Relaxed surfaces of Ni3Ga2In (P6/mmm)

Miller indices refer to the conventional cell with roughly a = 5.0 Å, c = 8.4 Å. A slab's termination, or an adsorbate's site, needn't be the most stable one. Unless it was free, the lattice is the bulk crystal's, which may come from another functional.

A (0001) slab (8 Ga, 4 In and 12 Ni atoms), relaxed in r2SCAN with the first 8 atoms held:
24
Lattice="4.9709 0 0 -2.4855 4.305 0 0 0 28.9035" pbc="T T F"
Ga 2.485 1.435 11.367
Ga 0 2.87 11.367
Ga 0 0 13.339
Ni 2.485 0 13.326
Ni -1.243 2.152 13.326
Ni 1.243 2.152 13.326
In 2.485 1.435 15.564
In 0 2.87 15.564
In 2.485 1.435 7.111
In 0 2.87 7.111
Ga 0 0 9.335
Ni 2.485 0 9.414
Ni -1.243 2.152 9.414
Ni 1.243 2.152 9.414
Ga 0 0 17.812
Ni 2.485 0 17.812
Ni -1.243 2.152 17.812
Ni 1.243 2.152 17.812
Ga 2.485 1.435 19.772
Ga 0 2.87 19.772
Ni 2.485 0 21.674
Ni -1.243 2.152 21.674
Ni 1.243 2.152 21.674
Ga 0 0 21.877

A (0001) slab (16 Ga, 8 In and 24 Ni atoms), relaxed in r2SCAN:
48
Lattice="4.9709 0 0 0 8.6099 0 0 0 31.1285" pbc="T T F"
In 0 5.581 7.191
In 2.485 7.334 7.191
Ga 0 0.03 9.274
Ga 2.485 4.275 9.274
Ni 2.485 0.025 9.429
Ni 0 4.28 9.429
Ni 1.243 6.457 9.414
Ni 3.728 6.457 9.414
Ni 1.243 2.152 9.463
Ni 3.728 2.152 9.463
Ga 2.485 1.432 11.368
Ga 0 2.872 11.368
Ga 0 5.737 11.365
Ga 2.485 7.178 11.365
Ni 2.485 0.009 13.324
Ni 1.243 2.152 13.323
Ni 3.728 2.152 13.323
Ni 0 4.296 13.324
Ga 2.485 4.308 13.33
Ni 1.243 6.457 13.317
Ni 3.728 6.457 13.317
Ga 0 8.607 13.33
In 0 5.743 15.548
In 2.485 7.172 15.548
In 2.485 1.438 15.58
In 0 2.867 15.58
Ga 0 0.003 17.798
Ni 1.243 2.152 17.812
Ni 3.728 2.152 17.812
Ni 0 4.314 17.805
Ga 2.485 4.302 17.798
Ni 1.243 6.457 17.805
Ni 3.728 6.457 17.805
Ni 2.485 8.6 17.805
Ga 2.485 1.432 19.763
Ga 0 2.873 19.763
Ga 0 5.737 19.761
Ga 2.485 7.177 19.761
Ni 1.243 2.152 21.714
Ni 3.728 2.152 21.714
Ni 0 4.33 21.7
Ni 1.243 6.457 21.666
Ni 3.728 6.457 21.666
Ni 2.485 8.585 21.7
Ga 2.485 4.335 21.854
Ga 0 8.58 21.854
In 2.485 1.276 23.937
In 0 3.029 23.937
